Relaxed crystal structures

TlScZrSe5 (Cmcm), relaxed in r2SCAN+rVV10:
{"group": "Cmcm", "cell": {"a": 3.807, "b": 20.647, "c": 10.266}, "sites": [["Tl", "4c", 0, 0.1524, 0.25], ["Sc", "4a", 0, 0, 0], ["Zr", "4c", 0, 0.3719, 0.25], ["Se", "4c", 0, 0.9676, 0.25], ["Se", "8f", 0, 0.2069, 0.6348], ["Se", "8f", 0, 0.4093, 0.5251]]}
